Relaxed structures from a DFT study of these cases:
- the reaction AlCl3(NH3)* + NH3(g) → AlCl3(NH3)2* at a top Al atom (originally bonded to 3 O) on bare amorphous Al2O3
- the reaction AlCl3(NH3)2* + 3 H* (on O) → Al vacancy holding 3 H + AlCl3(NH3)2(g) at a top Al atom (originally bonded to 3 O) on bare amorphous Al2O3
- the reaction Al* + 3 HCl(g) + 2 NH3(g) → Al vacancy holding 3 H + AlCl3(NH3)2(g) at a top Al atom (originally bonded to 3 O) on bare amorphous Al2O3
- a top Al atom (originally bonded to 3 O) carrying 3 Cl and 1 NH3 (the surface has 3 H on its O atoms) on bare amorphous Al2O3
- a top Al atom (originally bonded to 3 O) carrying 3 Cl and 2 NH3 (the surface has 3 H on its O atoms) on bare amorphous Al2O3

They can include metastable forms and reference structures, such as a clean host or a free molecule. Learned potentials proposed many of the starting structures, and made any amorphous part.

A slab (Al36Cl3H15N2O57), relaxed in r2SCAN+rVV10 with the first 52 atoms held:
113
Lattice="10.3634 0 0 -0.0736 10.699 0 0 0 30" pbc="T T F"
H 0.559 4.656 6
H 9.607 0.713 6.199
H 5.632 10.403 6.731
O 0.467 5.129 6.829
O 9.748 10.666 6.761
H 9.216 6.821 7.071
O 5.081 10.394 7.52
H 5.85 3.325 7.611
H 1.074 0.032 7.696
O 8.667 6.339 7.703
O 9.895 2.857 7.856
O 7.309 9.059 7.923
O 7.394 1.112 8.008
O 5.21 2.731 8.013
O 2.407 3.369 8.13
Al 9.449 4.684 8.081
Al 1.776 5.05 8.104
O 2.843 6.349 8.106
Al 8.641 10.293 8.097
O 1.708 0.529 8.281
Al 1.059 2.227 8.485
Al 5.694 1.061 8.626
O 7.882 4.029 8.639
O 9.609 8.793 8.656
Al 8.473 2.212 8.85
Al 5.698 9.097 8.78
Al 8.071 7.672 8.858
O 3.776 9.044 9.201
Al 3.864 3.176 9.336
O 0.419 4.942 9.326
O 9.387 0.712 9.424
Al 3.141 7.388 9.432
O 4.031 1.361 9.509
O 6.329 7.542 9.528
Al 2.936 10.63 9.5
O 5.972 10.427 9.972
Al 6.879 4.149 10.114
O 0.801 2.328 10.245
O 5.134 4.168 10.174
Al 10.305 8.272 10.16
O 1.593 7.613 10.329
O 9.011 7.104 10.36
O 7.605 2.534 10.503
O 2.728 4.054 10.619
Al 0.226 0.58 10.739
O 4.096 6.629 10.674
Al 0.954 4.024 10.781
O 1.936 10.629 10.955
O 7.274 5.504 11.122
Al 5.875 6.843 11.183
O 9.971 9.604 11.252
Al 4.009 4.947 11.604
Al 5.864 10.12 11.681
Al 8.954 6.034 11.779
Al 8.14 1.815 11.98
O 10.17 4.681 11.988
Al 1.864 7.153 12.054
O 9.811 1.337 12.213
O 6.242 8.397 12.155
O 7.253 0.363 12.442
O 0.141 7.329 12.467
O 2.516 5.625 12.649
O 5.231 5.927 12.64
O 4.375 10.518 12.6
O 4.529 3.435 12.696
Al 2.468 10.377 12.66
Al 10.093 8.974 12.886
O 2.602 8.502 12.951
O 2.297 1.411 13.336
O 7.56 2.8 13.388
O 8.555 5.884 13.543
O 0.791 10.201 13.542
O 8.541 8.989 13.7
Al 0.495 1.273 13.783
Al 5.885 3.207 13.817
Al 6.898 8.336 13.809
Al 3.446 2.597 13.862
Al 10.041 4.814 13.931
O 0.089 3.026 14.102
Al 7.893 10.597 14.053
Al 4.897 0.02 14.354
Al 2.389 5.367 14.44
Al 5.121 6.025 14.351
O 4.989 1.779 14.539
O 6.371 9.897 14.596
Al 8.824 2.72 14.714
Al 2.839 8.317 14.71
O 9.026 1.01 14.787
O 0.787 5.794 14.83
O 3.035 3.876 14.9
O 6.069 4.605 14.888
O 3.575 6.683 14.93
O 6.478 7.049 14.852
Al 7.633 5.587 15.058
O 3.677 9.739 15.166
O 8.722 4.247 15.446
H 0.913 7.366 15.572
O 1.338 8.26 15.698
Cl 1.217 0.725 16.358
O 8.289 6.424 16.611
H 8.357 7.409 16.723
Cl 8.882 9.324 16.799
H 3.301 9.648 16.931
H 9.118 6.056 16.958
Al 0.818 9.225 17.225
N 2.773 9.352 17.771
H 3.116 8.444 18.072
Cl 0.582 7.268 18.416
H 2.982 10.021 18.504
H 0.686 0.492 18.974
N 0.332 10.214 18.984
H 9.682 10.186 19.035
H 0.69 9.75 19.812

A slab (Al36Cl3H15N2O57), relaxed in r2SCAN+rVV10 with the first 52 atoms held:
113
Lattice="10.3634 0 0 -0.0736 10.699 0 0 0 30" pbc="T T F"
H 0.559 4.656 6
H 9.607 0.713 6.199
H 5.632 10.403 6.731
O 0.467 5.129 6.829
O 9.748 10.666 6.761
H 9.216 6.821 7.071
O 5.081 10.394 7.52
H 5.85 3.325 7.611
H 1.074 0.032 7.696
O 8.667 6.339 7.703
O 9.895 2.857 7.856
O 7.309 9.059 7.923
O 7.394 1.112 8.008
O 5.21 2.731 8.013
O 2.407 3.369 8.13
Al 9.449 4.684 8.081
Al 1.776 5.05 8.104
O 2.843 6.349 8.106
Al 8.641 10.293 8.097
O 1.708 0.529 8.281
Al 1.059 2.227 8.485
Al 5.694 1.061 8.626
O 7.882 4.029 8.639
O 9.609 8.793 8.656
Al 8.473 2.212 8.85
Al 5.698 9.097 8.78
Al 8.071 7.672 8.858
O 3.776 9.044 9.201
Al 3.864 3.176 9.336
O 0.419 4.942 9.326
O 9.387 0.712 9.424
Al 3.141 7.388 9.432
O 4.031 1.361 9.509
O 6.329 7.542 9.528
Al 2.936 10.63 9.5
O 5.972 10.427 9.972
Al 6.879 4.149 10.114
O 0.801 2.328 10.245
O 5.134 4.168 10.174
Al 10.305 8.272 10.16
O 1.593 7.613 10.329
O 9.011 7.104 10.36
O 7.605 2.534 10.503
O 2.728 4.054 10.619
Al 0.226 0.58 10.739
O 4.096 6.629 10.674
Al 0.954 4.024 10.781
O 1.936 10.629 10.955
O 7.274 5.504 11.122
Al 5.875 6.843 11.183
O 9.971 9.604 11.252
Al 4.009 4.947 11.604
Al 5.866 10.125 11.681
Al 8.949 6.045 11.777
Al 8.148 1.815 11.981
O 10.158 4.678 11.991
Al 1.878 7.166 12.045
O 6.239 8.397 12.147
O 9.818 1.341 12.223
O 7.254 0.369 12.44
O 0.153 7.315 12.481
O 5.227 5.929 12.637
O 4.38 10.532 12.59
O 4.517 3.451 12.715
O 2.492 5.621 12.651
Al 2.477 10.375 12.655
O 2.618 8.503 12.93
Al 10.109 8.97 12.895
O 2.303 1.414 13.318
O 7.562 2.81 13.387
O 8.558 5.899 13.549
O 0.804 10.202 13.522
O 8.539 8.988 13.669
Al 0.518 1.259 13.823
Al 5.884 3.21 13.819
Al 6.897 8.346 13.799
Al 3.444 2.585 13.869
Al 9.984 4.775 13.898
O 0.089 3.031 14.106
Al 7.896 10.591 14.05
Al 5.128 6.052 14.346
Al 4.889 0.014 14.35
Al 2.439 5.359 14.425
O 4.99 1.78 14.539
O 6.366 9.898 14.582
Al 8.82 2.708 14.721
Al 2.756 8.33 14.717
O 9.014 1.008 14.792
O 0.78 5.753 14.846
O 6.484 7.06 14.843
O 2.971 3.844 14.909
O 6.06 4.616 14.887
O 3.567 6.678 14.917
Al 7.623 5.594 15.069
O 3.666 9.729 15.14
H 0.73 6.73 15.175
O 8.732 4.257 15.416
O 1.246 8.173 15.565
Cl 1.199 0.726 16.269
O 8.207 6.41 16.645
H 8.239 7.405 16.721
Cl 8.792 9.282 16.711
H 3.254 9.58 16.901
H 9.03 6.105 17.072
Al 0.767 9.03 17.056
N 2.709 9.201 17.695
H 3.069 8.278 17.924
Cl 0.463 7.096 18.299
H 2.884 9.799 18.494
H 0.74 0.312 18.815
N 0.304 10.062 18.815
H 9.655 10.123 18.852
H 0.611 9.562 19.642

A slab (Al36Cl3H15N2O57), relaxed in r2SCAN+rVV10 with the first 52 atoms held:
113
Lattice="10.3634 0 0 -0.0736 10.699 0 0 0 30" pbc="T T F"
H 0.559 4.656 6
H 9.607 0.713 6.199
H 5.632 10.403 6.731
O 0.467 5.129 6.829
O 9.748 10.666 6.761
H 9.216 6.821 7.071
O 5.081 10.394 7.52
H 5.85 3.325 7.611
H 1.074 0.032 7.696
O 8.667 6.339 7.703
O 9.895 2.857 7.856
O 7.309 9.059 7.923
O 7.394 1.112 8.008
O 5.21 2.731 8.013
O 2.407 3.369 8.13
Al 9.449 4.684 8.081
Al 1.776 5.05 8.104
O 2.843 6.349 8.106
Al 8.641 10.293 8.097
O 1.708 0.529 8.281
Al 1.059 2.227 8.485
Al 5.694 1.061 8.626
O 7.882 4.029 8.639
O 9.609 8.793 8.656
Al 8.473 2.212 8.85
Al 5.698 9.097 8.78
Al 8.071 7.672 8.858
O 3.776 9.044 9.201
Al 3.864 3.176 9.336
O 0.419 4.942 9.326
O 9.387 0.712 9.424
Al 3.141 7.388 9.432
O 4.031 1.361 9.509
O 6.329 7.542 9.528
Al 2.936 10.63 9.5
O 5.972 10.427 9.972
Al 6.879 4.149 10.114
O 0.801 2.328 10.245
O 5.134 4.168 10.174
Al 10.305 8.272 10.16
O 1.593 7.613 10.329
O 9.011 7.104 10.36
O 7.605 2.534 10.503
O 2.728 4.054 10.619
Al 0.226 0.58 10.739
O 4.096 6.629 10.674
Al 0.954 4.024 10.781
O 1.936 10.629 10.955
O 7.274 5.504 11.122
Al 5.875 6.843 11.183
O 9.971 9.604 11.252
Al 4.009 4.947 11.604
Al 5.872 10.111 11.687
Al 8.949 6.042 11.785
Al 8.096 1.8 11.981
O 10.156 4.673 11.987
Al 1.853 7.147 12.057
O 9.78 1.358 12.164
O 6.248 8.393 12.156
O 7.256 0.344 12.48
O 0.129 7.333 12.459
O 2.522 5.621 12.636
O 5.229 5.921 12.637
O 4.377 10.505 12.601
O 4.552 3.425 12.685
Al 2.481 10.357 12.671
Al 10.095 8.979 12.899
O 2.563 8.501 12.971
O 2.294 1.42 13.328
O 7.562 2.758 13.419
O 8.536 5.903 13.546
Al 0.479 1.328 13.613
O 0.77 10.247 13.562
O 8.541 8.997 13.702
Al 3.461 2.601 13.834
Al 5.89 3.202 13.834
Al 6.907 8.329 13.811
Al 10.01 4.813 13.932
O 0.1 3.011 14.087
Al 7.899 10.584 14.127
Al 5.122 6.027 14.349
Al 4.879 0.008 14.366
Al 2.394 5.36 14.427
O 4.978 1.77 14.534
O 6.351 9.885 14.616
Al 8.841 2.704 14.728
Al 2.79 8.311 14.749
O 9.098 0.991 14.821
O 0.79 5.773 14.775
O 6.465 7.052 14.845
O 3.032 3.862 14.881
O 6.069 4.602 14.888
O 3.574 6.684 14.923
Al 7.628 5.593 15.087
O 3.551 9.815 15.136
O 8.75 4.252 15.399
H 0.893 7.251 15.498
O 1.289 8.152 15.689
H 1.977 10.685 16.106
H 0.403 0.214 16.254
O 8.126 6.359 16.686
N 1.179 10.639 16.743
H 8.137 7.351 16.784
Cl 8.866 9.186 16.826
H 8.979 6.089 17.109
H 1.384 0.579 17.521
Al 0.797 8.764 17.469
H 3.48 9.097 17.502
H 3.067 7.551 17.893
N 2.793 8.525 17.99
Cl 0.424 6.6 18.074
H 2.836 8.754 18.981
Cl 0.472 9.682 19.485

A slab (Al36Cl3H15N2O57), relaxed in r2SCAN+rVV10 with the first 52 atoms held:
113
Lattice="10.3634 0 0 -0.0736 10.699 0 0 0 30" pbc="T T F"
H 0.559 4.656 6
H 9.607 0.713 6.199
H 5.632 10.403 6.731
O 0.467 5.129 6.829
O 9.748 10.666 6.761
H 9.216 6.821 7.071
O 5.081 10.394 7.52
H 5.85 3.325 7.611
H 1.074 0.032 7.696
O 8.667 6.339 7.703
O 9.895 2.857 7.856
O 7.309 9.059 7.923
O 7.394 1.112 8.008
O 5.21 2.731 8.013
O 2.407 3.369 8.13
Al 9.449 4.684 8.081
Al 1.776 5.05 8.104
O 2.843 6.349 8.106
Al 8.641 10.293 8.097
O 1.708 0.529 8.281
Al 1.059 2.227 8.485
Al 5.694 1.061 8.626
O 7.882 4.029 8.639
O 9.609 8.793 8.656
Al 8.473 2.212 8.85
Al 5.698 9.097 8.78
Al 8.071 7.672 8.858
O 3.776 9.044 9.201
Al 3.864 3.176 9.336
O 0.419 4.942 9.326
O 9.387 0.712 9.424
Al 3.141 7.388 9.432
O 4.031 1.361 9.509
O 6.329 7.542 9.528
Al 2.936 10.63 9.5
O 5.972 10.427 9.972
Al 6.879 4.149 10.114
O 0.801 2.328 10.245
O 5.134 4.168 10.174
Al 10.305 8.272 10.16
O 1.593 7.613 10.329
O 9.011 7.104 10.36
O 7.605 2.534 10.503
O 2.728 4.054 10.619
Al 0.226 0.58 10.739
O 4.096 6.629 10.674
Al 0.954 4.024 10.781
O 1.936 10.629 10.955
O 7.274 5.504 11.122
Al 5.875 6.843 11.183
O 9.971 9.604 11.252
Al 4.009 4.947 11.604
Al 5.912 10.059 11.695
Al 8.9 6.122 11.815
Al 8.095 1.756 11.954
O 10.097 4.69 12.058
Al 1.868 7.148 12.052
O 6.336 8.357 12.129
O 9.799 1.369 12.175
O 7.277 0.314 12.465
O 0.144 7.33 12.462
O 2.505 5.604 12.631
O 4.406 10.478 12.576
O 4.546 3.442 12.673
O 5.207 5.948 12.655
Al 2.537 10.353 12.661
Al 10.138 8.989 12.904
O 2.585 8.49 12.958
O 2.329 1.423 13.282
O 7.549 2.768 13.339
O 8.18 6.462 13.432
Al 0.537 1.282 13.598
O 0.827 10.237 13.565
Al 7.167 8.064 13.713
Al 3.486 2.589 13.83
Al 5.896 3.221 13.799
O 8.635 9.06 13.75
Al 10.239 4.673 13.905
Al 7.849 10.556 14.149
O 0.185 2.923 14.152
Al 4.857 10.675 14.348
Al 2.453 5.381 14.437
Al 5.135 6.085 14.372
O 5.009 1.766 14.496
Al 8.829 2.714 14.61
O 6.354 9.82 14.597
Al 2.802 8.341 14.74
O 9.004 1.018 14.842
O 6.106 4.63 14.848
O 0.832 5.775 14.759
O 3.032 3.854 14.872
O 3.571 6.706 14.937
O 8.8 4.396 14.992
Al 7.611 5.71 15.005
O 6.389 7.128 14.98
O 3.524 9.867 15.093
H 0.906 7.285 15.504
O 1.3 8.179 15.679
H 1.987 10.694 16.128
H 0.413 0.219 16.316
O 8.241 6.314 16.622
H 8.202 7.296 16.804
N 1.202 10.64 16.781
Cl 8.927 9.139 16.926
H 9.129 6.07 16.99
Al 0.843 8.751 17.488
H 3.538 9.099 17.467
H 1.423 0.571 17.564
H 3.143 7.538 17.81
N 2.862 8.506 17.945
Cl 0.521 6.543 18.03
H 2.92 8.702 18.942
Cl 0.592 9.602 19.539

A slab (Al36Cl3H15N2O57), relaxed in r2SCAN+rVV10 with the first 52 atoms held:
113
Lattice="10.3634 0 0 -0.0736 10.699 0 0 0 30" pbc="T T F"
H 0.559 4.656 6
H 9.607 0.713 6.199
H 5.632 10.403 6.731
O 0.467 5.129 6.829
O 9.748 10.666 6.761
H 9.216 6.821 7.071
O 5.081 10.394 7.52
H 5.85 3.325 7.611
H 1.074 0.032 7.696
O 8.667 6.339 7.703
O 9.895 2.857 7.856
O 7.309 9.059 7.923
O 7.394 1.112 8.008
O 5.21 2.731 8.013
O 2.407 3.369 8.13
Al 9.449 4.684 8.081
Al 1.776 5.05 8.104
O 2.843 6.349 8.106
Al 8.641 10.293 8.097
O 1.708 0.529 8.281
Al 1.059 2.227 8.485
Al 5.694 1.061 8.626
O 7.882 4.029 8.639
O 9.609 8.793 8.656
Al 8.473 2.212 8.85
Al 5.698 9.097 8.78
Al 8.071 7.672 8.858
O 3.776 9.044 9.201
Al 3.864 3.176 9.336
O 0.419 4.942 9.326
O 9.387 0.712 9.424
Al 3.141 7.388 9.432
O 4.031 1.361 9.509
O 6.329 7.542 9.528
Al 2.936 10.63 9.5
O 5.972 10.427 9.972
Al 6.879 4.149 10.114
O 0.801 2.328 10.245
O 5.134 4.168 10.174
Al 10.305 8.272 10.16
O 1.593 7.613 10.329
O 9.011 7.104 10.36
O 7.605 2.534 10.503
O 2.728 4.054 10.619
Al 0.226 0.58 10.739
O 4.096 6.629 10.674
Al 0.954 4.024 10.781
O 1.936 10.629 10.955
O 7.274 5.504 11.122
Al 5.875 6.843 11.183
O 9.971 9.604 11.252
Al 4.009 4.947 11.604
Al 5.927 10.157 11.716
Al 8.939 6.014 11.793
Al 8.148 1.893 12.048
O 10.064 4.526 11.956
Al 1.763 7.191 12.036
O 9.829 1.344 12.195
O 6.28 8.41 12.167
O 2.33 5.633 12.453
O 0.034 7.315 12.494
O 7.216 0.468 12.625
O 5.284 5.843 12.553
O 4.388 10.483 12.604
Al 2.498 10.25 12.664
O 2.677 8.394 12.914
Al 9.962 8.983 12.903
O 7.775 3.012 13.343
O 3.896 3.972 13.274
O 2.285 1.312 13.419
O 0.846 10.055 13.502
O 8.574 5.72 13.606
Al 0.444 1.105 13.693
Al 9.786 4.385 13.78
Al 6.865 8.342 13.858
O 8.485 9.047 13.851
Al 3.408 2.479 14.022
Al 2.508 5.037 14.104
Al 5.151 5.738 14.242
Al 7.875 0.06 14.386
O 0.099 2.818 14.354
Al 4.754 10.589 14.386
O 4.923 1.714 14.508
Al 6.44 2.753 14.497
O 0.774 5.346 14.566
H 0.637 6.312 14.711
O 6.442 6.897 14.715
Al 2.869 8.084 14.683
O 6.296 9.819 14.711
O 9.482 0.645 14.848
O 3.564 6.351 14.81
O 6.116 4.431 15.04
Al 7.62 5.52 15.079
O 3.556 9.608 15.105
H 1.54 3.198 15.235
O 2.481 3.496 15.208
O 7.373 1.638 15.495
Al 9.072 2.294 15.454
O 1.326 7.746 15.474
H 0.803 8.541 15.619
O 8.754 4.152 15.703
H 1.231 4.594 16.92
H 0.642 6.107 16.887
Cl 8.121 6.559 17.064
H 7.053 2.74 17.389
N 0.567 5.213 17.377
Cl 9.949 2.23 17.541
Al 9.061 4.458 17.554
H 6.442 4.229 17.69
N 7.214 3.606 17.907
H 0.886 5.359 18.332
H 7.171 3.399 18.901
Cl 9.211 4.768 19.756
